Relaxed structures from a DFT study of these cases:
- Mo(C6H6)2 adsorbed on a full inhibitor layer of (dimethylamino)trimethylsilane (bound by SiMe3(NMe2) + H* → SiC3H9* + C2H7N; 2.8 per nm²) on amorphous SiO2 with 4.1 OH per nm²
- the reaction O-H* + Mo(C6H6)2 → O-Mo(C6H6)(C6H6·H)* at a full inhibitor layer of (dimethylamino)trimethylsilane (bound by SiMe3(NMe2) + H* → SiC3H9* + C2H7N; 2.8 per nm²) on amorphous SiO2 with 4.1 OH per nm²
- Mo(C6H6)2 adsorbed on a full inhibitor layer of (dimethylamino)trimethylsilane (bound by SiMe3(NMe2) + H* → SiC3H9* + C2H7N; 2.8 per nm²), less one molecule per cell, on amorphous SiO2 with 4.1 OH per nm²
- the reaction O-H* + Mo(C6H6)2 → O-Mo(C6H6)(C6H6·H)* at a full inhibitor layer of (dimethylamino)trimethylsilane (bound by SiMe3(NMe2) + H* → SiC3H9* + C2H7N; 2.8 per nm²), less one molecule per cell, on amorphous SiO2 with 4.1 OH per nm²

They can include metastable forms and reference structures, such as a clean host or a free molecule. Learned potentials proposed many of the starting structures, and made any amorphous part.

A slab (C24H56MoO60Si33), relaxed in r2SCAN+rVV10 with the first 34 atoms held:
174
Lattice="12.0481 0 0 -0.1842 12.0409 0 0 0 30" pbc="T T F"
H 6.495 8.504 6
H 1.397 2.37 6.221
H 5.891 4.253 6.189
H 11.44 11.547 6.236
O 0.269 11.591 6.618
O 0.771 2.226 6.933
O 8.161 3.645 7.092
H 10.633 4.226 7.212
Si 6.606 3.958 7.436
Si 6.571 8.685 7.449
Si 0.771 0.764 7.654
O 7.192 10.182 7.744
H 2.94 4.14 7.884
Si 9.444 3.98 8.027
O 5.941 2.668 8.148
O 7.549 7.546 8.092
O 5.076 8.57 8.086
O 2.237 0.405 8.21
O 6.488 5.182 8.481
O 9.145 0.083 8.704
O 11.695 0.874 8.784
O 9.067 5.368 8.81
O 3.884 10.753 8.875
O 9.703 2.679 8.951
Si 7.654 6.183 8.968
Si 7.948 10.878 9.001
Si 3.326 0.06 9.346
Si 10.2 1.178 9.301
Si 4.285 9.267 9.312
O 8.806 9.659 9.647
O 2.968 8.441 9.835
O 6.863 11.426 10.101
O 5.329 9.28 10.562
O 2.308 11.819 10.685
Si 3.003 4.3 9.328
O 2.991 5.895 9.468
O 4.466 1.167 9.662
Si 5.351 2.522 9.654
O 4.373 3.753 9.985
O 1.8 3.583 10.144
O 7.298 6.458 10.513
Si 2.836 7.023 10.584
O 6.542 2.648 10.747
O 10.335 1.104 10.909
Si 9.217 9.5 11.216
O 1.396 6.775 11.301
O 10.688 10.046 11.538
O 11.749 3.264 11.559
O 4.135 7.029 11.576
O 9.041 3.196 11.739
Si 1.317 3.308 11.669
O 9.024 7.978 11.696
Si 7.112 11.489 11.718
Si 10.448 2.38 11.917
Si 7.692 7.087 11.934
Si 4.983 8.389 11.907
Si 7.597 2.479 11.958
Si 2.008 0.286 12.136
O 7.894 0.895 12.067
O 8.201 10.382 12.095
O 1.994 1.922 12.217
O 0.315 11.857 12.394
O 6.424 7.961 12.518
O 1.736 4.564 12.637
Si 1.179 6.097 12.774
O 5.909 11.232 12.774
O 4.018 9.244 12.869
Si 11.382 10.671 12.862
O 8.024 5.971 13.034
O 2.754 11.591 13.249
O 10.675 1.898 13.431
O 7.043 2.903 13.42
O 11.75 6.036 13.449
O 0.211 9.431 13.434
O 1.934 7.2 13.709
Si 3.382 10.261 13.949
O 10.323 11.361 13.903
Si 1.142 8.48 14.367
Si 5.927 11.354 14.417
Si 10.174 0.815 14.52
H 4.176 3.515 14.609
Si 8.352 6.186 14.618
H 5.105 5.014 14.741
O 6.044 0.882 14.784
O 8.619 1.19 14.819
Si 7.212 1.991 14.766
H 1.491 2.254 14.798
O 9.729 7.041 14.757
H 6.669 7.637 14.752
Si 11.25 6.534 14.942
O 2.336 9.437 14.871
O 4.54 10.728 14.956
O 7.148 10.602 15.132
H 1.234 11.539 15.249
C 4.515 4.286 15.306
O 7.114 6.985 15.304
O 8.65 4.813 15.374
O 0.122 7.809 15.428
H 7.954 4.21 15.693
H 3.628 4.802 15.684
C 1.239 2.552 15.82
H 0.634 3.457 15.758
O 10.922 0.991 15.923
O 6.94 2.947 16.045
O 11.397 5.378 16.038
H 9.516 8.937 16.158
H 2.177 2.8 16.319
C 1.081 11.617 16.324
H 10.046 10.603 16.408
H 0.516 10.738 16.642
Si 0.355 1.146 16.654
Si 5.512 3.575 16.704
Si 7.612 10.419 16.738
C 9.365 9.829 16.764
H 2.066 11.57 16.798
H 4.329 1.396 16.939
H 6.491 8.236 17.101
H 10.001 2.979 17.302
H 2.628 9.027 17.305
H 8.481 0.699 17.367
H 6.569 5.7 17.435
H 6.734 0.495 17.535
C 6.43 9.23 17.543
H 5.4 9.586 17.453
C 4.601 2.222 17.601
Si 11.063 5.224 17.667
C 7.513 12.039 17.659
H 8.844 4.202 17.807
H 9.311 6.972 17.799
H 9.643 9.591 17.795
C 6.03 4.881 17.917
H 3.683 2.631 18.034
C 9.857 3.834 17.964
H 10.915 7.659 18.105
H 1.153 4.052 18.151
H 1.312 5.805 18.323
C 10.276 6.794 18.282
C 2.438 8.599 18.282
H 5.194 1.825 18.428
H 5.136 5.303 18.386
H 4.36 7.601 18.406
C 0.112 1.313 18.49
C 0.653 4.953 18.508
H 0.467 9.492 18.482
H 6.648 9.138 18.611
H 6.655 4.466 18.71
H 7.635 11.833 18.728
H 11.615 2.2 18.798
H 11.626 0.434 18.863
C 3.417 7.787 18.906
C 1.216 8.864 18.95
H 1.088 1.334 18.983
H 9.922 3.485 18.998
H 5.085 11.284 19.101
H 3.014 0.293 19.166
H 10.099 6.722 19.36
H 0.531 4.865 19.591
C 4.455 11.151 19.971
C 3.171 11.746 20.009
C 3.178 7.242 20.191
C 0.973 8.315 20.233
Mo 2.912 9.504 20.326
H 3.933 6.629 20.669
H 0.039 8.523 20.742
C 1.955 7.505 20.856
H 5.874 9.883 21.017
C 4.899 10.355 21.055
C 2.33 11.553 21.133
H 1.342 11.997 21.154
H 1.773 7.094 21.842
C 4.06 10.162 22.18
C 2.778 10.762 22.22
H 4.39 9.534 23.001
H 2.129 10.596 23.072

A slab (C24H56MoO60Si33), relaxed in r2SCAN+rVV10 with the first 34 atoms held:
174
Lattice="12.0481 0 0 -0.1842 12.0409 0 0 0 30" pbc="T T F"
H 6.495 8.504 6
H 1.397 2.37 6.221
H 5.891 4.253 6.189
H 11.44 11.547 6.236
O 0.269 11.591 6.618
O 0.771 2.226 6.933
O 8.161 3.645 7.092
H 10.633 4.226 7.212
Si 6.606 3.958 7.436
Si 6.571 8.685 7.449
Si 0.771 0.764 7.654
O 7.192 10.182 7.744
H 2.94 4.14 7.884
Si 9.444 3.98 8.027
O 5.941 2.668 8.148
O 7.549 7.546 8.092
O 5.076 8.57 8.086
O 2.237 0.405 8.21
O 6.488 5.182 8.481
O 9.145 0.083 8.704
O 11.695 0.874 8.784
O 9.067 5.368 8.81
O 3.884 10.753 8.875
O 9.703 2.679 8.951
Si 7.654 6.183 8.968
Si 7.948 10.878 9.001
Si 3.326 0.06 9.346
Si 10.2 1.178 9.301
Si 4.285 9.267 9.312
O 8.806 9.659 9.647
O 2.968 8.441 9.835
O 6.863 11.426 10.101
O 5.329 9.28 10.562
O 2.308 11.819 10.685
Si 3.002 4.302 9.328
O 2.99 5.896 9.469
O 4.465 1.167 9.662
Si 5.349 2.523 9.653
O 4.372 3.753 9.984
O 1.797 3.585 10.141
O 7.302 6.456 10.515
Si 2.836 7.024 10.585
O 6.537 2.647 10.75
O 10.334 1.104 10.909
Si 9.22 9.5 11.216
O 1.394 6.778 11.301
O 10.687 10.055 11.539
O 11.745 3.267 11.552
O 4.135 7.03 11.578
O 9.035 3.197 11.733
Si 1.313 3.31 11.665
O 9.028 7.978 11.695
Si 7.113 11.485 11.719
Si 10.444 2.385 11.911
Si 7.695 7.089 11.935
Si 4.983 8.39 11.908
Si 7.594 2.475 11.957
Si 2.013 0.289 12.137
O 7.893 0.892 12.066
O 8.204 10.381 12.096
O 1.994 1.925 12.212
O 0.322 11.857 12.398
O 6.426 7.964 12.514
O 1.73 4.566 12.634
Si 1.174 6.099 12.773
O 5.919 11.22 12.784
O 4.017 9.245 12.868
Si 11.383 10.676 12.866
O 8.027 5.978 13.042
O 2.767 11.598 13.246
O 10.667 1.908 13.426
O 7.044 2.892 13.423
O 0.203 9.427 13.431
O 11.744 6.039 13.45
O 1.93 7.201 13.709
Si 3.383 10.264 13.95
O 10.332 11.373 13.912
Si 1.141 8.485 14.365
Si 5.937 11.332 14.428
Si 10.18 0.829 14.524
H 4.21 3.447 14.514
H 5.121 4.958 14.635
Si 8.345 6.208 14.626
H 1.491 2.316 14.726
O 6.055 0.86 14.794
O 8.62 1.179 14.825
Si 7.214 1.978 14.768
O 9.727 7.057 14.764
H 6.701 7.714 14.78
Si 11.246 6.542 14.941
O 2.334 9.439 14.866
O 4.544 10.714 14.962
O 7.146 10.561 15.146
H 1.079 11.535 15.137
C 4.522 4.238 15.201
O 7.111 7.018 15.303
O 8.632 4.844 15.403
O 0.125 7.811 15.43
H 3.619 4.754 15.539
H 0.639 3.51 15.703
H 7.94 4.223 15.693
C 1.248 2.607 15.752
O 10.925 1.047 15.921
O 6.935 2.941 16.042
O 11.395 5.392 16.045
H 9.642 9.086 16.143
H 2.192 2.853 16.242
C 1.079 11.665 16.218
H 10.066 10.769 16.483
Si 0.388 1.195 16.6
Si 5.487 3.578 16.646
H 2.119 11.659 16.55
H 0.59 10.797 16.665
C 9.424 9.942 16.784
Si 7.631 10.396 16.75
H 4.291 1.409 16.935
H 5.564 9.099 17.182
H 10.04 2.991 17.323
H 6.589 5.691 17.326
H 3.462 9.043 17.274
H 8.229 0.751 17.364
H 6.981 8.092 17.425
H 6.527 0.319 17.572
C 4.57 2.25 17.574
C 6.582 9.094 17.574
Si 11.066 5.247 17.673
C 7.366 11.996 17.674
H 8.863 4.188 17.849
C 5.965 4.94 17.812
H 9.309 6.992 17.815
H 1.227 8.113 17.844
H 9.694 9.673 17.809
H 3.654 2.667 18.004
C 9.886 3.841 17.991
H 1.23 4.183 18.083
H 5.056 5.447 18.148
H 10.909 7.695 18.059
C 2.911 9.451 18.111
C 10.285 6.826 18.278
C 0.221 1.364 18.443
H 5.171 1.871 18.404
C 1.639 8.922 18.435
C 0.662 5.004 18.523
H 1.267 5.912 18.455
H 6.514 9.289 18.648
H 4.424 10.922 18.621
H 6.483 4.562 18.696
H 7.539 11.809 18.739
H 11.639 0.556 18.827
H 11.858 2.311 18.783
H 1.21 1.236 18.893
C 3.446 10.523 18.865
H 9.978 3.487 19.021
H 10.135 6.782 19.36
C 0.902 9.458 19.519
H 0.522 4.782 19.585
H 5.441 7.137 19.692
H 3.319 5.81 19.831
H -0.064 9.041 19.779
C 2.71 11.061 19.95
Mo 2.951 8.826 20.303
C 1.439 10.527 20.28
C 4.702 7.369 20.449
C 3.501 6.622 20.525
H 3.126 11.871 20.539
H 0.881 10.932 21.116
H 5.847 9.011 21.291
C 4.931 8.434 21.354
C 2.529 6.94 21.507
H 1.607 6.372 21.56
C 3.961 8.75 22.337
C 2.761 8.002 22.414
H 4.134 9.569 23.026
H 2.016 8.248 23.162

A slab (C24H56MoO60Si33), relaxed in r2SCAN+rVV10 with the first 34 atoms held:
174
Lattice="12.0481 0 0 -0.1842 12.0409 0 0 0 30" pbc="T T F"
H 6.495 8.504 6
H 1.397 2.37 6.221
H 5.891 4.253 6.189
H 11.44 11.547 6.236
O 0.269 11.591 6.618
O 0.771 2.226 6.933
O 8.161 3.645 7.092
H 10.633 4.226 7.212
Si 6.606 3.958 7.436
Si 6.571 8.685 7.449
Si 0.771 0.764 7.654
O 7.192 10.182 7.744
H 2.94 4.14 7.884
Si 9.444 3.98 8.027
O 5.941 2.668 8.148
O 7.549 7.546 8.092
O 5.076 8.57 8.086
O 2.237 0.405 8.21
O 6.488 5.182 8.481
O 9.145 0.083 8.704
O 11.695 0.874 8.784
O 9.067 5.368 8.81
O 3.884 10.753 8.875
O 9.703 2.679 8.951
Si 7.654 6.183 8.968
Si 7.948 10.878 9.001
Si 3.326 0.06 9.346
Si 10.2 1.178 9.301
Si 4.285 9.267 9.312
O 8.806 9.659 9.647
O 2.968 8.441 9.835
O 6.863 11.426 10.101
O 5.329 9.28 10.562
O 2.308 11.819 10.685
Si 3.003 4.3 9.329
O 2.993 5.895 9.467
O 4.466 1.167 9.662
Si 5.351 2.522 9.653
O 4.374 3.753 9.985
O 1.801 3.584 10.147
O 7.302 6.454 10.516
Si 2.837 7.022 10.583
O 6.543 2.649 10.746
O 10.335 1.104 10.908
Si 9.216 9.499 11.216
O 1.398 6.773 11.299
O 10.688 10.043 11.534
O 11.75 3.264 11.561
O 4.136 7.029 11.576
O 9.042 3.198 11.738
Si 1.318 3.308 11.671
O 9.024 7.978 11.697
Si 7.113 11.491 11.717
Si 10.448 2.38 11.917
Si 7.696 7.083 11.937
Si 4.985 8.388 11.907
Si 7.598 2.481 11.955
Si 2.007 0.287 12.136
O 7.896 0.897 12.063
O 8.2 10.382 12.095
O 1.994 1.922 12.22
O 0.313 11.858 12.39
O 6.425 7.956 12.518
O 1.737 4.564 12.639
Si 1.181 6.098 12.774
O 5.91 11.241 12.775
O 4.025 9.245 12.871
Si 11.384 10.668 12.857
O 8.033 5.971 13.042
O 2.75 11.59 13.248
O 10.673 1.894 13.429
O 7.041 2.907 13.416
O 11.752 6.043 13.448
O 0.219 9.432 13.427
O 1.938 7.201 13.707
Si 3.384 10.263 13.949
O 10.319 11.354 13.894
Si 1.148 8.483 14.364
Si 5.923 11.363 14.418
Si 10.165 0.807 14.51
H 4.173 3.5 14.649
Si 8.361 6.195 14.626
H 5.073 5.02 14.748
H 6.676 7.644 14.729
O 6.036 0.891 14.786
O 8.61 1.185 14.806
Si 7.209 1.996 14.763
O 9.739 7.047 14.764
H 1.511 2.225 14.939
Si 11.261 6.539 14.944
O 2.342 9.435 14.871
O 4.537 10.737 14.957
O 7.14 10.606 15.134
C 4.51 4.286 15.33
O 7.123 7.007 15.297
H 1.255 11.557 15.266
O 8.659 4.833 15.401
O 0.129 7.818 15.428
H 7.968 4.214 15.701
H 3.618 4.786 15.721
O 10.9 0.977 15.917
H 0.655 3.415 15.912
C 1.238 2.495 15.964
O 6.952 2.956 16.042
O 11.425 5.384 16.038
H 9.482 8.91 16.195
C 1.025 11.555 16.331
H 10.015 10.581 16.392
H 2.168 2.704 16.496
H 0.421 10.668 16.537
Si 0.303 1.074 16.714
Si 5.542 3.605 16.718
Si 7.587 10.414 16.743
C 9.337 9.818 16.778
H 1.968 11.451 16.873
H 4.356 1.435 17.035
H 6.406 8.254 17.059
H 10.158 2.958 17.274
H 2.662 8.99 17.334
H 8.465 0.691 17.375
H 6.621 5.741 17.392
H 6.716 0.501 17.51
C 6.398 9.23 17.545
H 5.376 9.619 17.525
C 4.651 2.277 17.667
Si 11.11 5.232 17.671
C 7.487 12.038 17.659
H 9.295 6.922 17.81
H 9.624 9.611 17.813
H 8.949 4.089 17.854
C 6.093 4.929 17.896
C 9.987 3.779 17.972
H 3.747 2.7 18.116
H 10.879 7.66 18.103
H 1.255 4.165 18.171
H 1.334 5.925 18.322
C 10.269 6.774 18.285
C 2.43 8.637 18.332
H 5.213 5.358 18.384
H 0.48 9.592 18.405
C 11.995 1.165 18.547
H 5.265 1.9 18.487
C 0.712 5.047 18.514
H 4.32 7.603 18.59
H 6.669 9.082 18.594
H 10.931 0.997 18.729
H 6.738 4.522 18.678
H 7.583 11.84 18.731
C 1.197 8.98 18.939
H 4.827 11.523 18.861
H 0.212 2.12 19.002
H 10.112 3.397 18.988
C 3.366 7.844 19.042
H 0.498 0.374 19.063
H 2.77 0.5 19.263
H 10.105 6.699 19.364
H 0.589 4.969 19.598
C 4.317 11.354 19.802
C 3.042 11.925 20.028
C 0.899 8.532 20.249
Mo 2.878 9.665 20.325
C 3.068 7.395 20.353
H 5.895 10.109 20.625
H -0.042 8.805 20.713
C 4.921 10.55 20.799
H 3.792 6.801 20.899
C 1.834 7.74 20.957
C 2.364 11.688 21.25
H 1.57 0.08 21.421
H 1.612 7.407 21.964
C 4.247 10.316 22.022
C 2.968 10.883 22.247
H 4.705 9.696 22.783
H 2.45 10.696 23.18

A slab (C12H44O60Si33), relaxed in r2SCAN+rVV10 with the first 34 atoms held:
149
Lattice="12.0481 0 0 -0.1842 12.0409 0 0 0 27.5" pbc="T T F"
H 6.495 8.504 6
H 1.397 2.37 6.221
H 5.891 4.253 6.189
H 11.44 11.547 6.235
O 0.269 11.591 6.618
O 0.771 2.226 6.933
O 8.161 3.645 7.092
H 10.633 4.226 7.212
Si 6.606 3.958 7.436
Si 6.571 8.685 7.449
Si 0.771 0.764 7.654
O 7.192 10.182 7.743
H 2.94 4.14 7.884
Si 9.444 3.98 8.027
O 5.941 2.668 8.148
O 7.549 7.546 8.092
O 5.076 8.57 8.086
O 2.237 0.405 8.21
O 6.488 5.182 8.481
O 9.145 0.083 8.704
O 11.695 0.874 8.784
O 9.067 5.368 8.81
O 3.884 10.753 8.875
O 9.703 2.679 8.951
Si 7.654 6.183 8.968
Si 7.948 10.878 9
Si 3.326 0.06 9.347
Si 10.2 1.178 9.301
Si 4.285 9.267 9.312
O 8.806 9.659 9.647
O 2.968 8.441 9.835
O 6.863 11.426 10.101
O 5.329 9.28 10.562
O 2.308 11.819 10.685
Si 3.005 4.3 9.327
O 3.002 5.895 9.465
O 4.467 1.165 9.662
Si 5.352 2.521 9.654
O 4.372 3.749 9.987
O 1.797 3.587 10.141
O 7.298 6.454 10.515
Si 2.84 7.022 10.58
O 6.542 2.648 10.749
O 10.333 1.102 10.909
Si 9.212 9.497 11.218
O 1.396 6.772 11.288
O 10.682 10.043 11.541
O 11.748 3.261 11.558
O 4.133 7.032 11.579
O 9.042 3.196 11.738
Si 1.315 3.308 11.665
O 9.019 7.976 11.698
Si 7.11 11.491 11.718
Si 10.448 2.378 11.918
Si 7.688 7.085 11.937
Si 4.98 8.393 11.909
Si 7.598 2.479 11.957
Si 2 0.286 12.134
O 7.894 0.895 12.067
O 8.195 10.381 12.097
O 1.993 1.922 12.211
O 0.304 11.862 12.381
O 6.42 7.962 12.519
O 1.733 4.564 12.633
Si 1.176 6.098 12.761
O 5.905 11.239 12.773
O 4.017 9.252 12.869
Si 11.381 10.671 12.86
O 8.016 5.972 13.044
O 2.732 11.589 13.255
O 10.672 1.896 13.432
O 7.051 2.906 13.422
O 11.741 6.046 13.422
O 0.22 9.436 13.427
O 1.932 7.197 13.698
O 10.329 11.36 13.909
Si 3.373 10.264 13.951
Si 1.146 8.479 14.36
Si 5.916 11.361 14.416
Si 10.175 0.814 14.524
H 4.185 3.479 14.605
Si 8.346 6.201 14.626
H 5.121 4.975 14.696
H 6.683 7.678 14.749
O 6.042 0.889 14.782
O 8.618 1.181 14.819
Si 7.216 1.991 14.766
H 1.532 2.133 14.753
O 9.732 7.044 14.753
Si 11.252 6.535 14.919
O 2.339 9.426 14.874
O 4.525 10.747 14.955
O 7.123 10.594 15.137
C 4.528 4.267 15.281
O 7.121 7.025 15.306
H 1.015 11.325 15.315
O 8.639 4.841 15.406
O 0.122 7.806 15.415
H 3.642 4.796 15.643
H 0.703 3.38 15.681
H 7.951 4.219 15.703
C 1.289 2.463 15.767
O 10.917 1.001 15.93
O 6.951 2.946 16.047
O 11.42 5.368 16.004
H 9.453 8.907 16.178
H 2.233 2.701 16.259
H 9.995 10.569 16.405
C 1.009 11.532 16.384
Si 0.361 1.116 16.649
Si 5.525 3.587 16.695
Si 7.565 10.411 16.749
H 2.049 11.524 16.718
C 9.312 9.805 16.778
H 0.488 10.707 16.876
H 4.351 1.411 16.967
H 6.308 8.283 17.08
H 10.086 2.989 17.336
H 8.437 0.697 17.373
H 6.608 5.713 17.37
H 6.689 0.482 17.533
C 4.614 2.249 17.616
Si 11.146 5.238 17.642
C 6.363 9.252 17.574
H 5.361 9.687 17.593
C 7.472 12.035 17.663
H 8.938 4.218 17.844
H 9.426 7.012 17.832
H 9.6 9.578 17.807
C 6.059 4.917 17.875
H 3.691 2.658 18.037
C 9.953 3.851 17.991
H 1.31 4.144 18
H 11.04 7.68 18.095
H 5.181 5.371 18.342
H 1.384 5.89 18.251
C 10.4 6.817 18.286
H 5.208 1.869 18.45
C 0.777 4.997 18.422
C 0.162 1.365 18.482
H 6.673 9.084 18.609
H 6.685 4.511 18.673
H 7.587 11.83 18.732
H 11.931 2.37 18.785
H 11.458 0.671 18.868
H 1.111 1.119 18.967
H 10.038 3.511 19.026
H 10.248 6.742 19.367
H 0.701 4.848 19.502

A slab (C12H44O60Si33), relaxed in r2SCAN+rVV10 with the first 34 atoms held:
149
Lattice="12.0481 0 0 -0.1842 12.0409 0 0 0 27.5" pbc="T T F"
H 6.495 8.504 6
H 1.397 2.37 6.221
H 5.891 4.253 6.189
H 11.44 11.547 6.235
O 0.269 11.591 6.618
O 0.771 2.226 6.933
O 8.161 3.645 7.092
H 10.633 4.226 7.212
Si 6.606 3.958 7.436
Si 6.571 8.685 7.449
Si 0.771 0.764 7.654
O 7.192 10.182 7.743
H 2.94 4.14 7.884
Si 9.444 3.98 8.027
O 5.941 2.668 8.148
O 7.549 7.546 8.092
O 5.076 8.57 8.086
O 2.237 0.405 8.21
O 6.488 5.182 8.481
O 9.145 0.083 8.704
O 11.695 0.874 8.784
O 9.067 5.368 8.81
O 3.884 10.753 8.875
O 9.703 2.679 8.951
Si 7.654 6.183 8.968
Si 7.948 10.878 9
Si 3.326 0.06 9.347
Si 10.2 1.178 9.301
Si 4.285 9.267 9.312
O 8.806 9.659 9.647
O 2.968 8.441 9.835
O 6.863 11.426 10.101
O 5.329 9.28 10.562
O 2.308 11.819 10.685
Si 3.004 4.304 9.332
O 2.997 5.898 9.48
O 4.469 1.165 9.663
Si 5.356 2.521 9.659
O 4.372 3.749 9.986
O 1.793 3.604 10.153
O 7.306 6.454 10.519
Si 2.841 7.028 10.594
O 6.54 2.647 10.768
O 10.342 1.101 10.906
Si 9.22 9.487 11.206
O 1.408 6.787 11.325
O 10.704 10.027 11.456
O 11.75 3.27 11.586
O 4.135 7.041 11.591
O 9.053 3.184 11.749
Si 1.318 3.326 11.68
O 9.027 7.972 11.705
Si 7.121 11.48 11.716
Si 10.459 2.365 11.929
Si 7.697 7.078 11.947
Si 4.985 8.401 11.918
Si 7.609 2.468 11.969
Si 2.003 0.309 12.126
O 7.906 0.884 12.066
O 8.211 10.374 12.089
O 1.998 1.94 12.215
O 0.308 11.871 12.35
O 6.423 7.953 12.527
O 1.747 4.576 12.654
Si 1.204 6.113 12.801
Si 11.408 10.646 12.773
O 5.916 11.227 12.771
O 4.013 9.263 12.877
O 8.043 5.962 13.047
O 2.749 11.634 13.245
O 0.273 9.413 13.296
O 10.69 1.844 13.43
O 7.095 2.873 13.453
O 11.778 6.053 13.484
O 1.96 7.217 13.742
O 10.314 11.273 13.81
Si 3.371 10.304 13.938
Si 1.157 8.528 14.326
Si 5.928 11.336 14.414
Si 10.215 0.709 14.478
Si 8.395 6.136 14.633
H 4.281 3.381 14.718
O 6.098 0.857 14.803
O 8.675 1.106 14.829
Si 7.287 1.942 14.784
H 5.168 4.91 14.751
O 9.751 7.021 14.783
H 6.674 7.536 14.779
O 2.295 9.527 14.867
Si 11.291 6.59 14.965
O 4.518 10.769 14.952
O 7.101 10.509 15.126
O 7.146 6.907 15.335
C 4.619 4.194 15.368
O 8.754 4.769 15.377
O 0.1 7.929 15.384
H 8.086 4.146 15.715
O 11.042 0.755 15.831
H 3.73 4.701 15.751
H 1.905 1.913 16.145
O 7.067 2.886 16.083
O 11.561 5.526 16.136
H 9.861 10.309 16.296
H 9.272 8.657 16.4
H 0.613 3.054 16.518
H 1.549 11.149 16.454
Si 5.669 3.556 16.764
C 9.181 9.649 16.838
Si 7.45 10.287 16.753
C 1.148 2.178 16.89
Si -0.011 0.742 17.138
H 4.439 1.42 17.143
H 6.22 8.14 17.082
H 0.124 10.326 17.088
C 0.77 11.198 17.213
H 8.246 0.601 17.337
H 6.79 5.686 17.378
H 2.15 6.568 17.432
H 5.183 9.545 17.383
H 2.15 4.804 17.541
C 6.191 9.141 17.509
H 6.519 0.303 17.563
C 7.327 11.906 17.666
C 4.764 2.267 17.751
H 1.672 2.452 17.807
Si 11.903 5.716 17.758
C 6.26 4.893 17.906
H 11.584 8.187 17.901
H 9.517 9.6 17.876
C 1.709 5.713 17.951
H 3.873 2.728 18.185
H 1.258 11.107 18.188
H 10.075 4.164 18.265
H 10.113 7.316 18.349
H 5.406 5.35 18.413
C 11.202 7.308 18.419
H 10.198 1.605 18.596
H 5.374 1.894 18.575
H 11.62 3.395 18.63
H 6.379 9.052 18.583
C 10.96 0.829 18.657
C 11.073 4.332 18.68
H 6.921 4.482 18.674
H 7.493 11.724 18.732
H 10.266 11.911 18.781
H 1.994 5.781 19.005
H 11.463 7.395 19.477
H 11.553 1.006 19.558
H 10.957 4.596 19.734
